Relaxed structures from a DFT study of Al substituting for Sc at the asymmetric 35.4° grain boundary (1 -4 1)/(-11 -4 5) (Σ27) in L12 Al3Sc

They can include metastable forms and reference structures, such as a clean host or a free molecule. Learned potentials proposed many of the starting structures, and made any amorphous part.

A form of the boundary (Al295Sc93), relaxed in r2SCAN:
388
Lattice="13.5538 0 0.013 -6.1608 15.6828 -0.0107 1.3212 -3.0114 32.0157" pbc="T T T"
Al 8.001 2.61 0.006
Sc 9.237 5.223 0.005
Al -3.08 7.841 0
Sc -1.813 10.45 -0.007
Al -0.612 1.89 0.467
Al 0.625 4.5 0.465
Al 1.854 7.114 0.473
Al 3.067 9.727 0.474
Al 4.305 12.346 0.477
Al 5.536 14.957 0.48
Al 4.323 1.153 0.966
Sc 5.556 3.762 0.97
Al 6.78 6.379 0.966
Sc 8.001 8.985 0.976
Al -4.315 11.615 0.978
Sc -3.063 14.235 0.973
Al 10.465 3.037 1.424
Al -1.839 5.677 1.426
Al 9.236 0.433 1.455
Al -0.613 8.283 1.454
Al 0.612 10.887 1.454
Al 1.836 13.503 1.459
Sc 1.856 2.32 1.929
Sc 4.317 7.552 1.935
Al 5.544 10.163 1.927
Sc 6.764 12.791 1.944
Al -5.54 15.404 1.916
Al 3.099 4.926 1.952
Al 7.986 4.191 2.448
Al 9.235 6.82 2.409
Al -3.076 9.433 2.413
Al -1.817 12.049 2.408
Al -0.603 14.678 2.446
Al 6.791 1.6 2.477
Sc 11.71 0.89 2.883
Al -0.6 3.507 2.863
Sc 0.625 6.117 2.867
Al 1.836 8.711 2.894
Sc 3.073 11.314 2.866
Al 4.296 13.946 2.904
Al 3.089 0.141 3.409
Al 4.358 2.68 3.371
Al 5.605 5.368 3.377
Al 6.787 7.967 3.424
Al 7.978 10.59 3.359
Al -4.313 13.234 3.351
Sc 10.468 4.631 3.764
Al 9.225 2.023 3.895
Al -1.826 7.239 3.866
Sc -0.646 9.84 3.929
Al 0.629 12.452 3.92
Sc 1.854 15.103 3.888
Al 0.638 1.324 4.346
Al 1.785 3.919 4.323
Al 3.046 6.583 4.328
Al 5.5 11.754 4.341
Al 6.758 14.43 4.324
Al 4.342 9.171 4.351
Al -3.119 11.081 4.72
Sc 9.277 8.418 4.814
Sc -1.859 13.625 4.818
Al 5.586 0.539 4.896
Al 8.026 5.792 4.855
Sc 6.755 3.149 5.088
Al 11.724 2.531 5.197
Al -0.576 5.128 5.342
Al 1.852 10.207 5.261
Al 3.067 12.928 5.321
Al 10.437 -0.091 5.353
Al 4.2 4.369 5.394
Al 0.561 7.664 5.524
Sc 7.959 12.293 5.665
Sc 3.109 1.739 5.829
Al 6.774 9.565 5.815
Sc 5.505 6.927 5.856
Al -4.286 14.871 5.89
Al 10.609 6.028 6.13
Al 9.32 3.572 6.288
Al 0.649 14.019 6.296
Al -0.842 11.351 6.433
Al 3.089 8.178 6.602
Al -1.741 8.764 6.579
Al 5.433 13.427 6.624
Sc 12.998 0.295 6.731
Al 8.052 0.819 6.743
Al 0.402 3.06 6.756
Sc 2.081 5.474 6.791
Sc 4.299 10.752 6.856
Al 9.285 10.281 6.967
Al 4.528 -0.533 7.252
Al -3.246 12.863 7.313
Al 1.62 11.637 7.434
Al 7.517 5.885 7.599
Al 9.56 7.736 7.701
Al 11.37 2.414 7.76
Al 5.034 4.457 7.798
Al 10.577 -0.096 8.124
Al 6.821 11.126 8.06
Al 2.545 3.048 8.22
Sc -1.128 6.328 8.352
Al 1.281 7.746 8.39
Al 2.292 14.104 8.439
Al 7.801 13.869 8.478
Al 10.012 4.78 8.604
Al -0.39 12.867 8.629
Al 4.993 1.772 8.685
Sc 7.517 3.232 8.701
Al 6.234 8.162 8.652
Al -2.481 10.946 8.873
Sc 2.38 0.293 8.963
Al 3.843 6.738 8.976
Al 8.596 9.603 9.321
Sc 5.039 13.037 9.407
Al 1.307 5.166 9.482
Sc 0.074 10.021 9.649
Al -1.087 3.717 9.664
Al 2.693 11.37 9.704
Al 7.391 0.581 9.786
Al 9.843 2.104 9.851
Al -2.414 8.435 9.929
Al 4.94 -0.758 10.035
Al 6.24 5.443 10.149
Al -3.58 13.236 10.093
Sc 8.656 6.907 10.181
Al 5.104 10.256 10.287
Sc 12.383 0.861 10.385
Sc 3.789 4.003 10.431
Al 7.538 11.89 10.472
Al 1.297 2.449 10.579
Al 2.57 8.791 10.594
Al 9.876 -0.548 10.846
Al 0.039 7.345 10.858
Al 11.161 5.791 11.02
Sc 1.244 13.636 11.043
Al 8.689 4.26 11.183
Al -1.182 12.12 11.205
Al 6.224 2.777 11.291
Al 3.739 1.301 11.448
Sc -3.613 10.632 11.5
Al 1.274 -0.211 11.601
Sc 5.03 7.63 11.565
Al 7.45 9.117 11.634
Al 2.54 6.183 11.791
Al 6.213 14.008 11.811
Sc 0.078 4.671 12.021
Al 3.769 12.5 11.972
Al 11.163 3.115 12.115
Al 1.303 10.96 12.122
Sc 8.655 1.614 12.326
Al -1.136 9.488 12.318
Al 6.196 0.139 12.441
Al 9.934 7.963 12.529
Sc -2.424 14.31 12.606
Al 7.437 6.467 12.661
Al 4.997 4.988 12.78
Al -4.866 12.832 12.827
Al 2.523 3.463 12.945
Al 3.763 9.811 13.041
Sc 6.21 11.326 12.952
Al 0.043 1.955 13.06
Al 11.159 0.473 13.211
Sc 1.3 8.316 13.273
Al 8.677 -1.03 13.428
Al -1.173 6.826 13.446
Sc 9.914 5.305 13.596
Al 0.049 13.16 13.6
Al 7.445 3.808 13.748
Al -2.398 11.671 13.806
Sc 4.984 2.308 13.897
Al 2.513 0.817 14.034
Al 8.671 10.148 13.976
Al 6.193 8.655 14.085
Sc 13.62 -0.69 14.222
Al 3.765 7.167 14.214
Al 1.314 5.661 14.395
Al 4.99 13.506 14.384
Al -1.17 4.147 14.542
Sc 2.532 11.995 14.536
Al 9.916 2.642 14.699
Al 0.071 10.499 14.724
Al 7.438 1.146 14.888
Sc -2.397 9.006 14.918
Al 4.983 -0.347 15.039
Al 8.679 7.49 15.06
Sc 6.211 5.99 15.214
Al -3.635 13.839 15.22
Al 3.764 4.488 15.36
Al 7.447 12.335 15.385
Sc 1.299 2.992 15.504
Al 4.984 10.835 15.523
Al 12.381 1.482 15.64
Al 2.537 9.338 15.674
Sc 9.914 -0.013 15.828
Al 0.069 7.838 15.849
Al -2.404 6.331 16.007
Al 1.292 14.172 15.996
Al 8.676 4.823 16.164
Sc -1.169 12.675 16.186
Al 6.207 3.323 16.34
Al -3.636 11.179 16.373
Al 3.761 1.827 16.49
Sc 7.446 9.67 16.51
Al 1.298 0.327 16.628
Al 4.981 8.174 16.653
Al 12.38 -1.178 16.794
Sc 2.534 6.672 16.799
Al 0.066 5.172 16.954
Al 3.762 13.009 16.975
Sc 11.142 3.655 17.096
Al 1.307 11.515 17.125
Al 8.674 2.163 17.29
Al -1.171 10.019 17.314
Sc 6.213 0.666 17.477
Al 9.915 8.515 17.471
Al 3.755 -0.845 17.629
Al 7.431 7 17.619
Al 4.98 5.495 17.799
Sc -4.875 13.351 17.792
Al 2.552 4.007 17.928
Al 0.074 2.514 18.038
Al 6.232 11.844 17.98
Sc 3.761 10.353 18.116
Al 11.143 0.99 18.207
Al 1.3 8.853 18.266
Al 8.696 -0.498 18.413
Sc -1.17 7.356 18.418
Al 9.918 5.835 18.568
Al 0.068 13.692 18.586
Sc 7.445 4.345 18.74
Al -2.414 12.189 18.802
Al 4.982 2.851 18.973
Al 8.702 10.706 18.953
Sc 2.535 1.335 19.062
Al 6.222 9.198 19.069
Al 13.611 -0.17 19.186
Al 3.748 7.673 19.233
Sc 11.169 -1.649 19.407
Al 1.308 6.194 19.352
Al -1.189 4.698 19.485
Al 2.549 12.523 19.572
Al 9.881 3.174 19.695
Sc 0.09 11.048 19.688
Al 7.442 1.701 19.891
Al -2.418 9.547 19.899
Al 4.976 0.162 20.042
Sc 8.667 7.991 19.992
Al 2.532 -1.346 20.202
Al 6.205 6.479 20.223
Al 1.295 3.545 20.379
Sc 3.715 5.032 20.448
Al 7.47 12.872 20.413
Sc 12.358 2.03 20.513
Al 5.006 11.36 20.565
Al 2.521 9.885 20.722
Al 9.927 0.542 20.809
Al 0.056 8.402 20.83
Sc 7.501 -0.974 20.97
Al -2.416 6.871 20.994
Al 8.706 5.317 21.156
Al -1.131 13.21 21.168
Al 6.174 3.871 21.42
Al 7.448 10.213 21.434
Al 1.207 0.772 21.542
Sc 4.956 8.659 21.583
Sc -3.639 11.801 21.628
Al 3.641 2.406 21.727
Sc 0.089 5.754 21.833
Al 12.325 -0.574 21.921
Al 2.505 7.219 21.865
Al 3.805 13.42 21.979
Al 11.159 4.227 22.084
Al -1.098 10.557 22.163
Al 1.354 12.081 22.227
Al 6.052 1.292 22.31
Al 9.832 8.944 22.349
Sc 8.671 2.641 22.364
Al 7.438 7.495 22.531
Sc 3.706 -0.375 22.606
Al 0.149 3.058 22.693
Al 4.902 5.923 23.038
Al 11.226 1.716 23.141
Sc 6.364 12.369 23.051
Sc 1.228 9.429 23.313
Al 3.752 10.89 23.328
Al 9.135 -0.205 23.384
Al 2.511 4.5 23.362
Al -1.267 7.882 23.409
Al 0.944 -1.208 23.536
Al 6.453 -1.443 23.575
Al 7.464 4.916 23.624
Sc 9.872 6.334 23.662
Al 6.2 9.613 23.793
Al -1.832 12.758 23.889
Al 1.924 1.536 23.953
Al 3.711 8.205 24.215
Al -0.815 4.926 24.312
Al -2.625 10.248 24.254
Al 1.228 6.777 24.414
Al 7.124 1.024 24.58
Al 11.991 -0.201 24.701
Al 4.217 13.195 24.761
Al -0.541 2.381 25.047
Sc 4.446 1.909 25.158
Sc 6.664 7.188 25.223
Al 8.343 9.602 25.258
Al 0.693 11.843 25.27
Sc -4.254 12.366 25.282
Al 3.312 -0.765 25.39
Al 10.486 3.898 25.434
Al 5.656 4.484 25.411
Al 9.587 1.311 25.581
Al 8.096 -1.358 25.717
Al -0.575 9.09 25.726
Al -1.864 6.633 25.883
Al 13.031 -2.21 26.123
Al 1.971 3.096 26.199
Sc 3.24 5.735 26.158
Sc 5.636 10.922 26.185
Sc 0.786 0.368 26.348
Al 8.184 4.997 26.49
Al 4.545 8.292 26.619
Al 5.678 -0.267 26.693
Al 9.321 7.534 26.672
Al -1.692 12.752 26.661
Al 6.893 2.455 26.753
Al -2.979 10.131 26.816
Sc 1.99 9.513 26.926
Al 3.159 12.122 27.118
Sc 10.603 -0.963 27.195
Sc -0.532 4.243 27.199
Al 0.719 6.869 27.159
Al 11.864 1.58 27.293
Al 1.987 -1.768 27.69
Al 3.245 0.907 27.673
Al 4.403 3.491 27.662
Al 5.698 6.079 27.685
Al 6.96 8.743 27.691
Al 8.107 11.337 27.667
Sc 6.891 -2.441 28.125
Al 8.116 0.209 28.094
Sc 9.391 2.822 28.084
Al 10.571 5.422 28.147
Al -0.48 10.638 28.119
Sc -1.723 8.031 28.25
Al 1.958 4.694 28.59
Al 3.14 7.294 28.636
Al 4.387 9.982 28.642
Al 5.656 12.52 28.604
Al 13.058 -0.573 28.662
Al 0.767 2.071 28.654
Al 4.449 -1.284 29.109
Sc 5.672 1.348 29.147
Al 6.909 3.951 29.119
Sc 8.12 6.544 29.147
Sc -2.965 11.772 29.131
Al 9.345 9.155 29.15
Al 1.954 11.062 29.537
Al 9.348 -2.016 29.567
Al 10.561 0.613 29.605
Al 11.821 3.228 29.601
Al -0.49 5.842 29.604
Al 0.759 8.47 29.565
Al 14.285 -2.742 30.098
Sc 1.981 -0.13 30.069
Al 3.201 2.499 30.087
Sc 4.428 5.109 30.078
Al 5.646 7.736 30.062
Sc 6.889 10.342 30.084
Al 6.909 -0.841 30.555
Al 8.133 1.775 30.559
Al 9.358 4.379 30.56
Al 10.584 6.984 30.588
Al -1.72 9.624 30.589
Al -0.491 12.229 30.559
Sc 11.808 -1.573 31.041
Al 13.06 1.047 31.035
Sc 0.744 3.677 31.037
Al 1.965 6.282 31.048
Sc 3.189 8.9 31.044
Al 4.422 11.509 31.048
Al 3.209 -2.296 31.533
Al 4.44 0.316 31.537
Al 5.678 2.935 31.54
Al 6.891 5.548 31.54
Al 8.12 8.162 31.548
Al 9.357 10.772 31.546
Sc 8.098 -3.011 32.016
Al 0.744 10.052 32.007

A form of the boundary (Al295Sc93), relaxed in r2SCAN:
388
Lattice="13.5538 0 0.0088 -6.1608 15.6828 -0.0019 1.4966 -3.5721 32.0323" pbc="T T T"
Al -3.08 7.841 0
Al -0.593 13.067 0.006
Al -0.615 1.893 0.481
Al 0.611 4.499 0.494
Al 1.848 7.111 0.489
Al 3.078 9.72 0.48
Al 4.319 12.349 0.473
Al 5.547 14.959 0.484
Al 4.308 1.153 0.945
Sc 5.555 3.777 0.953
Al 6.781 6.392 0.95
Sc 8.01 8.995 0.962
Al -4.316 11.616 0.962
Sc -3.078 14.223 0.963
Al 9.249 0.432 1.446
Al 10.476 3.058 1.448
Al -1.841 5.673 1.462
Al -0.612 8.273 1.477
Al 0.615 10.874 1.462
Al 1.847 13.503 1.452
Sc 1.83 2.317 1.943
Al 3.084 4.93 1.949
Sc 4.315 7.554 1.935
Al 5.554 10.163 1.925
Sc 6.763 12.794 1.941
Al -5.557 15.4 1.926
Al 6.799 1.599 2.412
Al 8.015 4.217 2.417
Al 9.258 6.822 2.403
Al -3.06 9.447 2.396
Al -1.82 12.043 2.407
Al -0.611 14.653 2.41
Sc 11.7 0.889 2.889
Al -0.63 3.496 2.942
Sc 0.622 6.112 2.908
Al 1.847 8.698 2.911
Sc 3.098 11.325 2.859
Al 4.307 13.956 2.918
Al 4.339 2.69 3.3
Al 3.056 0.112 3.355
Al 5.591 5.393 3.365
Al 6.787 7.974 3.392
Al 7.978 10.617 3.351
Al -4.328 13.224 3.363
Al 9.258 2.021 3.9
Sc 10.464 4.641 3.857
Al -1.824 7.233 3.926
Sc -0.64 9.833 3.946
Al 0.625 12.474 3.895
Sc 1.861 15.115 3.855
Al 1.775 3.925 4.346
Al 5.508 11.783 4.344
Al 0.555 1.311 4.377
Al 3.075 6.577 4.358
Al 4.362 9.151 4.362
Al 6.751 14.441 4.387
Sc 9.292 8.47 4.727
Al -3.112 11.086 4.71
Al 5.568 0.525 4.755
Sc 6.821 3.207 4.847
Sc -1.87 13.622 4.812
Al 8.067 5.843 4.863
Al 1.908 10.312 5.144
Al 3.071 12.962 5.283
Al 10.462 -0.059 5.395
Al 11.71 2.518 5.386
Al 4.252 4.289 5.439
Al -0.627 5.145 5.404
Al 0.577 7.661 5.582
Sc 3.003 1.682 5.657
Al 6.787 9.586 5.744
Sc 7.951 12.271 5.719
Sc 5.569 6.905 5.902
Al -4.322 14.839 5.919
Al 9.276 3.492 6.301
Al 0.642 13.956 6.334
Al 10.463 6.178 6.366
Al -0.781 11.339 6.429
Al 8.045 0.834 6.531
Al 3.157 8.147 6.682
Al -1.832 8.653 6.699
Al 5.412 13.438 6.665
Sc 2.124 5.419 6.802
Sc 4.282 10.797 6.83
Sc 13.002 0.342 6.929
Al 5.487 2.051 6.913
Al 0.341 3.144 6.902
Al 9.356 10.247 6.964
Al 4.562 -0.511 7.198
Al 8.343 7.76 7.22
Al -3.174 12.826 7.374
Al 7.498 5.371 7.528
Al 1.524 10.098 7.599
Al 5.016 4.507 7.887
Al 2.727 2.803 8.138
Al 6.866 10.933 8.077
Al 2.647 13.389 8.089
Al 10.459 -0.203 8.176
Sc -1.024 5.994 8.356
Al 1.278 7.576 8.44
Al 10.1 4.449 8.609
Al 7.818 13.725 8.57
Sc 7.504 2.907 8.741
Al 0.16 12.398 8.668
Al 6.207 7.862 8.843
Al -2.35 10.76 8.83
Sc 2.483 0.008 9.02
Al 3.779 6.581 9.094
Al 5.099 1.368 9.269
Al 8.726 9.371 9.27
Al -1.067 3.233 9.378
Sc 5.144 12.815 9.444
Al 1.359 4.854 9.457
Al 2.717 11.177 9.637
Al 7.607 0.223 9.738
Al 10.043 1.91 9.707
Al -2.348 8.166 9.841
Sc 0.09 9.694 9.869
Sc 8.751 6.652 10.043
Al -1.099 14.477 9.978
Al -3.522 12.984 10.144
Al 6.314 5.196 10.197
Al 5.157 10.038 10.323
Sc 12.463 0.527 10.489
Al 1.337 2.176 10.529
Sc 3.84 3.739 10.459
Al 7.616 11.605 10.492
Al 2.622 8.569 10.674
Al 9.965 -0.823 10.892
Al 0.099 7.036 10.886
Al 11.228 5.507 10.954
Sc 1.372 13.36 11.05
Al 8.758 4.007 11.152
Al -1.087 11.878 11.224
Al 6.328 2.549 11.378
Sc -3.506 10.37 11.474
Al 1.365 -0.499 11.63
Al 3.761 1.017 11.556
Sc 5.09 7.392 11.593
Al 7.538 8.853 11.583
Al 2.595 5.913 11.813
Al 6.298 13.71 11.861
Sc 0.132 4.378 11.974
Al 3.852 12.211 11.988
Al 11.254 2.824 12.058
Al 1.386 10.715 12.187
Sc 8.761 1.355 12.304
Al 6.281 -0.121 12.421
Al -1.091 9.189 12.37
Al 10.01 7.677 12.483
Al 7.534 6.197 12.623
Sc -2.331 14.038 12.626
Al 5.069 4.733 12.797
Al -4.774 12.549 12.847
Al 2.582 3.2 12.961
Sc 6.298 11.044 12.97
Al 0.122 1.685 13.056
Al 3.843 9.545 13.086
Al 11.238 0.203 13.233
Sc 1.368 8.048 13.296
Al 8.762 -1.296 13.445
Al -1.098 6.537 13.451
Sc 10.006 5.022 13.57
Al 0.138 12.895 13.618
Al 7.541 3.543 13.757
Al -2.313 11.393 13.813
Sc 5.063 2.048 13.923
Al 8.762 9.869 13.963
Al 2.59 0.542 14.075
Al 6.285 8.378 14.081
Sc 13.7 -0.962 14.235
Al 3.838 6.894 14.235
Al 1.378 5.386 14.402
Al 5.068 13.229 14.404
Al -1.087 3.874 14.539
Sc 2.614 11.721 14.569
Al 10.008 2.37 14.692
Al 0.148 10.224 14.758
Al 7.529 0.874 14.877
Sc -2.323 8.722 14.925
Al 5.077 -0.619 15.038
Al 8.77 7.21 15.045
Sc 6.303 5.724 15.21
Al -3.551 13.567 15.231
Al 3.838 4.225 15.37
Al 7.541 12.059 15.39
Sc 1.375 2.726 15.524
Al 5.071 10.56 15.537
Al 12.464 1.214 15.655
Al 2.617 9.057 15.695
Sc 9.999 -0.285 15.837
Al 0.14 7.556 15.87
Al 7.536 -1.784 16.016
Al -2.322 6.057 16.016
Al 8.771 4.559 16.162
Sc -1.089 12.4 16.194
Al 6.293 3.058 16.336
Al -3.553 10.901 16.376
Al 3.84 1.555 16.495
Sc 7.535 9.389 16.508
Al 1.37 0.056 16.642
Al 5.072 7.89 16.662
Al 12.461 -1.452 16.801
Sc 2.607 6.39 16.822
Al 0.14 4.905 16.987
Al 3.833 12.733 16.994
Sc 11.234 3.393 17.106
Al 1.382 11.241 17.154
Al 8.762 1.891 17.273
Al -1.097 9.745 17.34
Sc 6.296 0.394 17.462
Al 9.997 8.241 17.493
Al 3.842 -1.114 17.628
Al 7.533 6.729 17.63
Al 5.072 5.221 17.797
Sc -4.789 13.077 17.796
Al 2.625 3.737 17.95
Al 6.32 11.573 17.957
Al 0.149 2.246 18.069
Sc 3.848 10.067 18.109
Al 11.224 0.722 18.219
Al 1.37 8.572 18.275
Al 8.772 -0.78 18.414
Sc -1.096 7.093 18.461
Al 10.008 5.578 18.58
Al 0.149 13.411 18.587
Sc 7.543 4.067 18.735
Al -2.327 11.912 18.799
Al 5.068 2.57 18.946
Al 8.789 10.43 18.976
Sc 2.613 1.071 19.062
Al 6.328 8.915 19.071
Al 13.685 -0.435 19.185
Al 3.842 7.382 19.234
Sc 11.241 -1.923 19.406
Al 1.376 5.918 19.409
Al -1.1 4.438 19.548
Al 2.629 12.236 19.61
Al 10.002 2.926 19.662
Sc 0.15 10.76 19.728
Al 7.524 1.4 19.844
Al 5.059 -0.096 20.044
Al -2.343 9.291 19.974
Sc 8.779 7.737 20.058
Al 2.612 -1.595 20.171
Al 6.316 6.202 20.219
Al 1.372 3.262 20.449
Sc 3.82 4.723 20.439
Al 7.545 12.614 20.402
Al 5.15 11.098 20.476
Sc 12.417 1.745 20.557
Al 2.582 9.566 20.654
Al 9.998 0.237 20.808
Al 0.153 8.108 20.88
Sc 7.538 -1.245 20.982
Al 8.812 5.079 21.146
Al -2.318 6.608 21.078
Al -1.054 12.938 21.14
Al 6.289 3.546 21.358
Al 1.295 0.51 21.539
Al 7.573 9.938 21.503
Sc -3.553 11.588 21.542
Sc 5.07 8.376 21.573
Al 3.753 2.077 21.709
Al 2.597 6.919 21.835
Al 12.433 -0.869 21.888
Sc 0.159 5.463 21.988
Al 10.009 -2.362 22.054
Sc 8.82 2.421 22.163
Al 11.259 3.949 22.191
Al -1.133 10.205 22.325
Al 1.303 11.892 22.293
Al 6.194 0.938 22.395
Sc 3.767 -0.7 22.588
Al 7.552 7.261 22.574
Al 9.977 8.882 22.654
Al 0.185 2.744 22.762
Al 3.812 10.747 22.763
Al 5.131 5.534 22.938
Sc 6.427 12.107 23.012
Al 11.26 1.355 23.202
Al 2.703 4.253 23.189
Sc 1.406 9.208 23.291
Al 8.751 -0.283 23.364
Al -1.19 7.666 23.423
Al 1.092 -1.61 23.462
Al 7.632 4.539 23.592
Sc 9.934 6.121 23.675
Al 6.263 -1.274 23.943
Al 6.183 9.312 23.894
Al -1.549 12.318 23.856
Al 2.044 1.182 23.955
Al 3.895 7.608 24.145
Al 7.387 2.017 24.433
Al 1.412 6.744 24.503
Al 12.085 -0.711 24.658
Al 0.568 4.355 24.812
Al 4.348 12.626 24.834
Al -0.446 1.868 25.068
Al 8.569 8.971 25.13
Al 3.423 10.064 25.118
Sc -4.092 11.773 25.103
Sc 4.628 1.318 25.202
Sc 6.786 6.696 25.23
Al 10.742 3.462 25.333
Al 3.498 -1.323 25.366
Al 5.753 3.968 25.35
Al 0.866 11.281 25.501
Al 9.692 0.776 25.603
Al 8.268 -1.841 25.698
Al -1.553 5.937 25.666
Al -0.366 8.623 25.731
Al 13.233 -2.724 26.113
Sc 3.341 5.21 26.13
Sc 0.96 -0.156 26.312
Al 2.123 2.529 26.288
Al 8.333 4.454 26.449
Sc 5.907 10.433 26.375
Al 9.537 6.97 26.627
Al 4.658 7.826 26.593
Al -2.8 9.597 26.645
Al -1.552 12.174 26.637
Al 5.839 -0.847 26.749
Al 7.002 1.803 26.887
Sc 10.781 -1.507 27.22
Al 0.843 6.272 27.168
Sc 2.089 8.908 27.184
Al 12.022 1.029 27.322
Sc -0.381 3.645 27.305
Al 3.343 11.59 27.277
Al 2.16 -2.326 27.645
Al 3.402 0.332 27.688
Al 4.549 2.964 27.669
Al 5.836 5.538 27.674
Al 7.135 8.19 27.686
Al 8.356 10.804 27.655
Al 8.286 -0.359 28.137
Sc 9.55 2.282 28.086
Al 10.734 4.882 28.106
Al -0.348 10.094 28.132
Sc 7.05 -3 28.176
Sc -1.554 7.474 28.175
Al 2.123 4.141 28.64
Al 13.238 -1.109 28.669
Al 0.932 1.498 28.681
Al 3.319 6.722 28.667
Al 4.572 9.425 28.732
Al 5.854 12.002 28.677
Al 4.603 -1.841 29.114
Al 7.064 3.417 29.121
Sc 8.288 6.003 29.123
Al 9.541 8.619 29.09
Sc -2.79 11.226 29.142
Sc 5.812 0.79 29.173
Al 9.521 -2.538 29.621
Al 10.73 0.072 29.625
Al 11.971 2.668 29.636
Al -0.348 5.293 29.629
Al 0.896 7.898 29.615
Al 2.111 10.516 29.62
Al 14.467 -3.285 30.106
Sc 2.147 -0.679 30.091
Al 3.356 1.952 30.107
Sc 4.595 4.561 30.097
Al 5.826 7.185 30.083
Sc 7.08 9.797 30.089
Al 7.063 -1.388 30.579
Al 8.296 1.241 30.569
Al 9.523 3.842 30.554
Al 10.751 6.442 30.57
Al -1.565 9.057 30.584
Al -0.339 11.683 30.586
Sc 11.989 -2.108 31.069
Al 13.226 0.499 31.07
Sc 0.9 3.12 31.07
Al 2.129 5.723 31.082
Sc 3.355 8.338 31.079
Al 4.602 10.962 31.087
Al 3.363 -2.844 31.548
Al 7.063 5.004 31.543
Al 8.299 7.616 31.538
Al 4.591 -0.234 31.559
Al 5.833 2.395 31.552
Al 9.525 10.222 31.551
Sc 8.274 -3.572 32.032
Al 9.503 -0.952 32.026
Sc 10.735 1.66 32.035
Sc -0.328 6.883 32.029
